Relaxed surfaces of Ti6ON (P-31c)

Miller indices refer to the conventional cell with roughly a = 5.2 Å, c = 9.5 Å. A slab's termination, or an adsorbate's site, needn't be the most stable one. Unless it was free, the lattice is the bulk crystal's, which may come from another functional.

A (11-22) slab (8 N, 8 O and 48 Ti atoms), relaxed in r2SCAN:
64
Lattice="8.9206 0 0 0 10.7797 0 0 0 21.8698" pbc="T T F"
N 0.003 2.076 7.428
O 2.988 2.074 7.413
O 1.473 7.464 7.413
N 4.457 7.466 7.428
Ti 4.468 0.569 7.492
Ti 7.477 0.593 7.456
Ti 1.468 0.681 7.471
Ti 5.904 5.983 7.456
Ti 8.913 5.959 7.492
Ti 2.992 6.071 7.471
Ti 1.454 3.52 7.805
Ti 4.391 3.539 7.783
Ti 7.537 3.524 7.759
Ti 0.069 8.929 7.783
Ti 3.006 8.909 7.805
Ti 5.844 8.914 7.759
Ti 3.011 1.795 9.625
Ti 8.897 1.815 9.631
Ti 1.449 7.185 9.625
Ti 4.484 7.204 9.631
Ti 5.941 1.849 9.659
Ti 7.44 7.238 9.659
N 4.46 3.313 9.792
O 7.434 3.316 9.815
N 0 8.703 9.792
O 5.947 8.706 9.815
Ti 5.94 4.79 9.917
Ti 7.441 10.18 9.917
Ti 3.025 4.802 9.976
Ti 8.873 4.817 10.021
Ti 1.436 10.192 9.976
Ti 4.508 10.207 10.021
Ti 4.412 3.033 11.849
Ti 0.048 8.423 11.849
Ti 7.485 3.048 11.893
Ti 5.896 8.438 11.893
Ti 1.479 3.061 11.952
Ti 2.981 8.45 11.952
N 0 4.537 12.078
O 2.974 4.535 12.055
O 1.486 9.925 12.055
N 4.46 9.927 12.078
Ti 0.024 0.646 12.239
Ti 2.98 0.612 12.211
Ti 5.91 0.666 12.244
Ti 1.48 6.002 12.211
Ti 4.436 6.036 12.239
Ti 7.471 6.056 12.244
Ti 3.077 4.326 14.111
Ti 5.915 4.331 14.065
Ti 8.851 4.312 14.087
Ti 1.384 9.716 14.111
Ti 4.53 9.702 14.087
Ti 7.466 9.721 14.065
N 8.918 0.384 14.442
Ti 7.452 1.78 14.399
Ti 1.443 1.867 14.413
Ti 4.453 1.892 14.378
N 4.463 5.774 14.442
Ti 5.929 7.17 14.399
Ti 0.008 7.282 14.378
Ti 3.017 7.257 14.413
O 5.933 0.387 14.457
O 7.448 5.777 14.457

A (11-22) slab with H added as an adsorbate (1 H, 8 N, 8 O and 48 Ti atoms), relaxed in r2SCAN with the first 32 atoms held:
65
Lattice="8.9206 0 0 0 10.7797 0 0 0 21.8698" pbc="T T F"
Ti 4.468 0.569 6.242
Ti 7.477 0.593 6.206
Ti 1.468 0.681 6.221
N 0.003 2.076 6.178
O 2.988 2.074 6.163
Ti 5.904 5.983 6.206
Ti 8.913 5.959 6.242
Ti 2.992 6.071 6.221
O 1.473 7.464 6.163
N 4.457 7.466 6.178
Ti 4.391 3.539 6.533
Ti 7.537 3.524 6.509
Ti 0.069 8.929 6.533
Ti 5.844 8.914 6.509
Ti 1.454 3.52 6.555
Ti 3.006 8.909 6.555
Ti 3.011 1.795 8.375
Ti 5.941 1.849 8.409
Ti 8.897 1.815 8.381
Ti 1.449 7.185 8.375
Ti 4.484 7.204 8.381
Ti 7.44 7.238 8.409
N 4.46 3.313 8.542
N 0 8.703 8.542
O 7.434 3.316 8.565
O 5.947 8.706 8.565
Ti 3.025 4.802 8.726
Ti 5.94 4.79 8.667
Ti 1.436 10.192 8.726
Ti 7.441 10.18 8.667
Ti 8.873 4.817 8.771
Ti 4.508 10.207 8.771
Ti 4.414 3.029 10.6
Ti 7.485 3.052 10.638
Ti 0.05 8.424 10.599
Ti 5.897 8.441 10.644
Ti 1.479 3.059 10.707
Ti 2.98 8.452 10.701
N 0.006 4.536 10.828
O 2.978 4.534 10.818
O 1.486 9.924 10.805
N 4.461 9.926 10.828
Ti 0.021 0.646 10.987
Ti 2.979 0.604 10.96
Ti 5.912 0.664 10.992
Ti 1.49 5.997 10.964
Ti 4.446 6.037 10.981
Ti 7.479 6.059 10.998
Ti 5.916 4.33 12.796
Ti 8.823 4.308 12.83
Ti 4.527 9.699 12.838
Ti 7.469 9.728 12.81
Ti 3.097 4.305 12.869
Ti 1.385 9.717 12.861
Ti 7.448 1.792 13.148
Ti 4.454 1.877 13.145
Ti 5.927 7.174 13.149
Ti 0.006 7.287 13.13
O 5.926 0.404 13.197
N 8.919 0.4 13.185
Ti 1.446 1.848 13.168
N 4.458 5.775 13.171
O 7.443 5.781 13.209
Ti 3.009 7.248 13.159
H 2.966 2.766 14.05

A (11-22) slab with H added as an adsorbate (1 H, 8 N, 8 O and 48 Ti atoms), relaxed in r2SCAN with the first 32 atoms held:
65
Lattice="8.9206 0 0 0 10.7797 0 0 0 21.8698" pbc="T T F"
Ti 4.468 0.569 6.242
Ti 7.477 0.593 6.206
Ti 1.468 0.681 6.221
N 0.003 2.076 6.178
O 2.988 2.074 6.163
Ti 5.904 5.983 6.206
Ti 8.913 5.959 6.242
Ti 2.992 6.071 6.221
O 1.473 7.464 6.163
N 4.457 7.466 6.178
Ti 4.391 3.539 6.533
Ti 7.537 3.524 6.509
Ti 0.069 8.929 6.533
Ti 5.844 8.914 6.509
Ti 1.454 3.52 6.555
Ti 3.006 8.909 6.555
Ti 3.011 1.795 8.375
Ti 5.941 1.849 8.409
Ti 8.897 1.815 8.381
Ti 1.449 7.185 8.375
Ti 4.484 7.204 8.381
Ti 7.44 7.238 8.409
N 4.46 3.313 8.542
N 0 8.703 8.542
O 7.434 3.316 8.565
O 5.947 8.706 8.565
Ti 3.025 4.802 8.726
Ti 5.94 4.79 8.667
Ti 1.436 10.192 8.726
Ti 7.441 10.18 8.667
Ti 8.873 4.817 8.771
Ti 4.508 10.207 8.771
Ti 4.413 3.034 10.598
Ti 7.487 3.047 10.643
Ti 0.036 8.427 10.598
Ti 5.908 8.45 10.634
Ti 1.479 3.059 10.703
Ti 2.977 8.458 10.706
N 0.002 4.536 10.827
O 2.975 4.535 10.804
O 1.477 9.927 10.822
N 4.455 9.926 10.842
Ti 0.018 0.648 10.987
Ti 2.975 0.614 10.961
Ti 5.912 0.655 11.006
Ti 1.48 6.002 10.951
Ti 4.431 6.048 10.991
Ti 7.468 6.051 10.991
Ti 5.914 4.341 12.8
Ti 8.849 4.31 12.84
Ti 3.076 4.33 12.859
Ti 1.388 9.708 12.876
Ti 4.573 9.658 12.854
Ti 7.438 9.724 12.912
Ti 7.461 1.795 13.148
Ti 4.443 1.89 13.116
Ti 0.028 7.267 13.111
N 8.915 0.372 13.185
O 5.919 0.458 13.196
Ti 1.442 1.867 13.164
N 4.466 5.788 13.187
O 7.448 5.787 13.205
Ti 2.996 7.241 13.154
Ti 5.938 7.18 13.168
H 6.012 8.868 13.965

A (11-22) slab with Cl added as an adsorbate (1 Cl, 8 N, 8 O and 48 Ti atoms), relaxed in r2SCAN with the first 32 atoms held:
65
Lattice="8.9206 0 0 0 10.7797 0 0 0 21.8698" pbc="T T F"
Ti 4.468 0.569 6.242
Ti 7.477 0.593 6.206
Ti 1.468 0.681 6.221
N 0.003 2.076 6.178
O 2.988 2.074 6.163
Ti 5.904 5.983 6.206
Ti 8.913 5.959 6.242
Ti 2.992 6.071 6.221
O 1.473 7.464 6.163
N 4.457 7.466 6.178
Ti 4.391 3.539 6.533
Ti 7.537 3.524 6.509
Ti 0.069 8.929 6.533
Ti 5.844 8.914 6.509
Ti 1.454 3.52 6.555
Ti 3.006 8.909 6.555
Ti 3.011 1.795 8.375
Ti 5.941 1.849 8.409
Ti 8.897 1.815 8.381
Ti 1.449 7.185 8.375
Ti 4.484 7.204 8.381
Ti 7.44 7.238 8.409
N 4.46 3.313 8.542
N 0 8.703 8.542
O 7.434 3.316 8.565
O 5.947 8.706 8.565
Ti 3.025 4.802 8.726
Ti 5.94 4.79 8.667
Ti 1.436 10.192 8.726
Ti 7.441 10.18 8.667
Ti 8.873 4.817 8.771
Ti 4.508 10.207 8.771
Ti 4.41 3.029 10.594
Ti 7.485 3.052 10.638
Ti 0.05 8.421 10.602
Ti 5.896 8.44 10.635
Ti 1.482 3.064 10.69
Ti 2.981 8.448 10.729
N 0.003 4.536 10.828
O 2.974 4.533 10.805
O 1.482 9.923 10.813
N 4.452 9.923 10.825
Ti 2.967 0.603 10.97
Ti 0.015 0.652 10.976
Ti 5.897 0.67 10.995
Ti 1.483 5.999 10.987
Ti 4.441 6.031 10.985
Ti 7.472 6.055 10.99
Ti 5.918 4.328 12.796
Ti 8.843 4.297 12.829
Ti 4.585 9.685 12.82
Ti 7.457 9.715 12.763
Ti 3.089 4.301 12.853
Ti 1.343 9.738 12.852
Ti 7.442 1.783 13.149
Ti 1.447 1.855 13.145
Ti 4.449 1.893 13.131
Ti 5.931 7.186 13.142
O 5.935 0.395 13.204
N 8.904 0.396 13.167
N 4.479 5.761 13.179
O 7.444 5.78 13.194
Ti 3.087 7.207 13.214
Ti 8.86 7.264 13.18
Cl 1.532 8.162 14.824

A (11-22) slab with Cl added as an adsorbate (1 Cl, 8 N, 8 O and 48 Ti atoms), relaxed in r2SCAN with the first 32 atoms held:
65
Lattice="8.9206 0 0 0 10.7797 0 0 0 21.8698" pbc="T T F"
Ti 4.468 0.569 6.242
Ti 7.477 0.593 6.206
Ti 1.468 0.681 6.221
N 0.003 2.076 6.178
O 2.988 2.074 6.163
Ti 5.904 5.983 6.206
Ti 8.913 5.959 6.242
Ti 2.992 6.071 6.221
O 1.473 7.464 6.163
N 4.457 7.466 6.178
Ti 4.391 3.539 6.533
Ti 7.537 3.524 6.509
Ti 0.069 8.929 6.533
Ti 5.844 8.914 6.509
Ti 1.454 3.52 6.555
Ti 3.006 8.909 6.555
Ti 3.011 1.795 8.375
Ti 5.941 1.849 8.409
Ti 8.897 1.815 8.381
Ti 1.449 7.185 8.375
Ti 4.484 7.204 8.381
Ti 7.44 7.238 8.409
N 4.46 3.313 8.542
N 0 8.703 8.542
O 7.434 3.316 8.565
O 5.947 8.706 8.565
Ti 3.025 4.802 8.726
Ti 5.94 4.79 8.667
Ti 1.436 10.192 8.726
Ti 7.441 10.18 8.667
Ti 8.873 4.817 8.771
Ti 4.508 10.207 8.771
Ti 4.415 3.038 10.604
Ti 7.485 3.054 10.642
Ti 0.051 8.429 10.601
Ti 5.891 8.446 10.649
Ti 1.48 3.06 10.721
Ti 2.98 8.459 10.716
O 2.974 4.533 10.805
N 8.919 4.54 10.832
O 1.479 9.931 10.817
N 4.46 9.931 10.839
Ti 2.975 0.612 10.914
Ti 0.027 0.659 10.983
Ti 5.902 0.675 10.986
Ti 1.485 5.997 10.958
Ti 4.444 6.027 10.984
Ti 7.473 6.061 10.993
Ti 5.918 4.342 12.819
Ti 8.857 4.316 12.845
Ti 7.458 9.737 12.812
Ti 3.071 4.331 12.86
Ti 1.43 9.745 12.889
Ti 4.487 9.74 12.866
Ti 7.445 1.795 13.137
Ti 4.414 1.863 13.136
Ti 5.925 7.179 13.143
Ti 0.023 7.289 13.117
O 5.96 0.393 13.183
N 8.893 0.389 13.157
Ti 1.46 1.828 13.201
N 4.468 5.779 13.187
O 7.46 5.792 13.203
Ti 3.016 7.247 13.154
Cl 3.008 0.273 14.634

A (11-22) slab with N added as an adsorbate (9 N, 8 O and 48 Ti atoms), relaxed in r2SCAN with the first 32 atoms held:
65
Lattice="8.9206 0 0 0 10.7797 0 0 0 21.8698" pbc="T T F"
Ti 4.468 0.569 6.242
Ti 7.477 0.593 6.206
Ti 1.468 0.681 6.221
N 0.003 2.076 6.178
O 2.988 2.074 6.163
Ti 5.904 5.983 6.206
Ti 8.913 5.959 6.242
Ti 2.992 6.071 6.221
O 1.473 7.464 6.163
N 4.457 7.466 6.178
Ti 4.391 3.539 6.533
Ti 7.537 3.524 6.509
Ti 0.069 8.929 6.533
Ti 5.844 8.914 6.509
Ti 1.454 3.52 6.555
Ti 3.006 8.909 6.555
Ti 3.011 1.795 8.375
Ti 5.941 1.849 8.409
Ti 8.897 1.815 8.381
Ti 1.449 7.185 8.375
Ti 4.484 7.204 8.381
Ti 7.44 7.238 8.409
N 4.46 3.313 8.542
N 0 8.703 8.542
O 7.434 3.316 8.565
O 5.947 8.706 8.565
Ti 3.025 4.802 8.726
Ti 5.94 4.79 8.667
Ti 1.436 10.192 8.726
Ti 7.441 10.18 8.667
Ti 8.873 4.817 8.771
Ti 4.508 10.207 8.771
Ti 4.417 3.033 10.603
Ti 7.479 3.06 10.643
Ti 0.05 8.419 10.606
Ti 1.476 3.062 10.718
Ti 2.986 8.423 10.691
Ti 5.893 8.437 10.658
N 0 4.533 10.828
O 2.974 4.526 10.812
O 1.49 9.927 10.81
N 4.455 9.93 10.83
Ti 2.978 0.614 10.961
Ti 0.007 0.656 10.974
Ti 5.92 0.669 10.981
Ti 1.485 5.988 10.961
Ti 4.45 6.015 10.983
Ti 7.478 6.054 10.996
Ti 8.85 4.334 12.841
Ti 5.928 4.357 12.818
Ti 7.458 9.735 12.837
Ti 4.464 9.776 12.839
Ti 3.072 4.334 12.867
Ti 1.464 9.772 12.853
N 2.966 0.394 13.148
Ti 4.427 1.819 13.137
Ti 7.46 1.793 13.136
Ti 3.012 7.242 13.141
Ti 5.924 7.161 13.149
Ti 0.015 7.27 13.122
N 0 0.382 13.179
O 5.948 0.399 13.198
Ti 1.482 1.778 13.182
N 4.465 5.773 13.189
O 7.453 5.788 13.216

A (11-22) slab (8 N, 8 O and 48 Ti atoms), relaxed in HSE06+D4 with the first 32 atoms held:
64
Lattice="8.9206 0 0 0 10.7797 0 0 0 21.8698" pbc="T T F"
Ti 4.468 0.569 6.242
Ti 7.477 0.593 6.206
Ti 1.468 0.681 6.221
N 0.003 2.076 6.178
O 2.988 2.074 6.163
Ti 5.904 5.983 6.206
Ti 8.913 5.959 6.242
Ti 2.992 6.071 6.221
O 1.473 7.464 6.163
N 4.457 7.466 6.178
Ti 4.391 3.539 6.533
Ti 7.537 3.524 6.509
Ti 0.069 8.929 6.533
Ti 5.844 8.914 6.509
Ti 1.454 3.52 6.555
Ti 3.006 8.909 6.555
Ti 3.011 1.795 8.375
Ti 5.941 1.849 8.409
Ti 8.897 1.815 8.381
Ti 1.449 7.185 8.375
Ti 4.484 7.204 8.381
Ti 7.44 7.238 8.409
N 4.46 3.313 8.542
N 0 8.703 8.542
O 7.434 3.316 8.565
O 5.947 8.706 8.565
Ti 3.025 4.802 8.726
Ti 5.94 4.79 8.667
Ti 1.436 10.192 8.726
Ti 7.441 10.18 8.667
Ti 8.873 4.817 8.771
Ti 4.508 10.207 8.771
Ti 4.395 3.023 10.569
Ti 7.5 3.036 10.611
Ti 0.065 8.412 10.569
Ti 5.881 8.425 10.611
Ti 1.483 3.058 10.666
Ti 2.978 8.448 10.666
N 0.011 4.533 10.81
O 2.96 4.532 10.776
O 1.501 9.922 10.776
N 4.45 9.923 10.81
Ti 0.042 0.647 10.949
Ti 2.973 0.619 10.933
Ti 1.487 6.009 10.933
Ti 4.419 6.037 10.949
Ti 5.891 0.686 10.957
Ti 7.49 6.076 10.957
Ti 5.908 4.317 12.687
Ti 7.473 9.707 12.687
Ti 3.123 4.298 12.813
Ti 8.809 4.273 12.783
Ti 1.337 9.688 12.813
Ti 4.571 9.662 12.783
O 5.94 0.377 13.131
N 8.912 0.384 13.12
Ti 7.454 1.78 13.1
Ti 1.428 1.875 13.097
Ti 4.46 1.905 13.087
N 4.469 5.773 13.12
O 7.441 5.767 13.131
Ti 5.927 7.17 13.1
Ti 0.001 7.295 13.087
Ti 3.033 7.265 13.097

A (11-22) slab with H added as an adsorbate (1 H, 8 N, 8 O and 48 Ti atoms), relaxed in HSE06+D4 with the first 32 atoms held:
65
Lattice="8.9206 0 0 0 10.7797 0 0 0 21.8698" pbc="T T F"
Ti 4.468 0.569 6.242
Ti 7.477 0.593 6.206
Ti 1.468 0.681 6.221
N 0.003 2.076 6.178
O 2.988 2.074 6.163
Ti 5.904 5.983 6.206
Ti 8.913 5.959 6.242
Ti 2.992 6.071 6.221
O 1.473 7.464 6.163
N 4.457 7.466 6.178
Ti 4.391 3.539 6.533
Ti 7.537 3.524 6.509
Ti 0.069 8.929 6.533
Ti 5.844 8.914 6.509
Ti 1.454 3.52 6.555
Ti 3.006 8.909 6.555
Ti 3.011 1.795 8.375
Ti 5.941 1.849 8.409
Ti 8.897 1.815 8.381
Ti 1.449 7.185 8.375
Ti 4.484 7.204 8.381
Ti 7.44 7.238 8.409
N 4.46 3.313 8.542
N 0 8.703 8.542
O 7.434 3.316 8.565
O 5.947 8.706 8.565
Ti 3.025 4.802 8.726
Ti 5.94 4.79 8.667
Ti 1.436 10.192 8.726
Ti 7.441 10.18 8.667
Ti 8.873 4.817 8.771
Ti 4.508 10.207 8.771
Ti 4.398 3.024 10.568
Ti 7.498 3.039 10.609
Ti 0.067 8.413 10.569
Ti 5.885 8.429 10.61
Ti 1.481 3.061 10.669
Ti 2.975 8.45 10.665
N 0.018 4.533 10.811
O 2.966 4.533 10.79
O 1.5 9.923 10.776
N 4.45 9.921 10.806
Ti 0.038 0.647 10.945
Ti 2.974 0.611 10.935
Ti 1.497 6.006 10.94
Ti 4.429 6.049 10.94
Ti 5.893 0.679 10.954
Ti 7.498 6.073 10.963
Ti 5.902 4.318 12.69
Ti 7.476 9.713 12.679
Ti 3.141 4.294 12.819
Ti 8.777 4.273 12.779
Ti 1.337 9.684 12.815
Ti 4.572 9.653 12.78
O 5.931 0.393 13.119
N 8.919 0.396 13.112
Ti 7.453 1.79 13.101
Ti 1.416 1.864 13.089
Ti 4.479 1.89 13.088
N 4.457 5.782 13.096
O 7.43 5.773 13.134
Ti 5.922 7.179 13.101
Ti 3.015 7.255 13.094
Ti 8.916 7.305 13.094
H 2.963 2.757 13.977

A (11-22) slab with N added as an adsorbate (9 N, 8 O and 48 Ti atoms), relaxed in HSE06+D4 with the first 32 atoms held:
65
Lattice="8.9206 0 0 0 10.7797 0 0 0 21.8698" pbc="T T F"
Ti 4.468 0.569 6.242
Ti 7.477 0.593 6.206
Ti 1.468 0.681 6.221
N 0.003 2.076 6.178
O 2.988 2.074 6.163
Ti 5.904 5.983 6.206
Ti 8.913 5.959 6.242
Ti 2.992 6.071 6.221
O 1.473 7.464 6.163
N 4.457 7.466 6.178
Ti 4.391 3.539 6.533
Ti 7.537 3.524 6.509
Ti 0.069 8.929 6.533
Ti 5.844 8.914 6.509
Ti 1.454 3.52 6.555
Ti 3.006 8.909 6.555
Ti 3.011 1.795 8.375
Ti 5.941 1.849 8.409
Ti 8.897 1.815 8.381
Ti 1.449 7.185 8.375
Ti 4.484 7.204 8.381
Ti 7.44 7.238 8.409
N 4.46 3.313 8.542
N 0 8.703 8.542
O 7.434 3.316 8.565
O 5.947 8.706 8.565
Ti 3.025 4.802 8.726
Ti 5.94 4.79 8.667
Ti 1.436 10.192 8.726
Ti 7.441 10.18 8.667
Ti 8.873 4.817 8.771
Ti 4.508 10.207 8.771
Ti 4.408 3.033 10.58
Ti 7.495 3.051 10.611
Ti 0.06 8.407 10.578
Ti 5.881 8.43 10.634
Ti 1.478 3.066 10.694
Ti 2.984 8.422 10.655
N 0.007 4.537 10.812
O 2.965 4.529 10.79
O 1.484 9.934 10.781
N 4.45 9.935 10.801
Ti 2.972 0.622 10.916
Ti 0.01 0.671 10.922
Ti 5.907 0.686 10.941
Ti 1.491 5.996 10.929
Ti 4.44 6.02 10.94
Ti 7.484 6.067 10.953
Ti 5.92 4.352 12.734
Ti 3.1 4.321 12.827
Ti 8.826 4.318 12.796
Ti 7.446 9.738 12.793
Ti 1.464 9.776 12.802
Ti 4.457 9.79 12.784
N 2.958 0.388 13.082
O 5.944 0.388 13.14
N 8.911 0.366 13.1
Ti 1.473 1.775 13.116
Ti 4.416 1.819 13.087
Ti 7.459 1.795 13.072
N 4.468 5.769 13.127
O 7.457 5.785 13.138
Ti 5.923 7.163 13.088
Ti 3.029 7.263 13.073
Ti 8.918 7.291 13.065
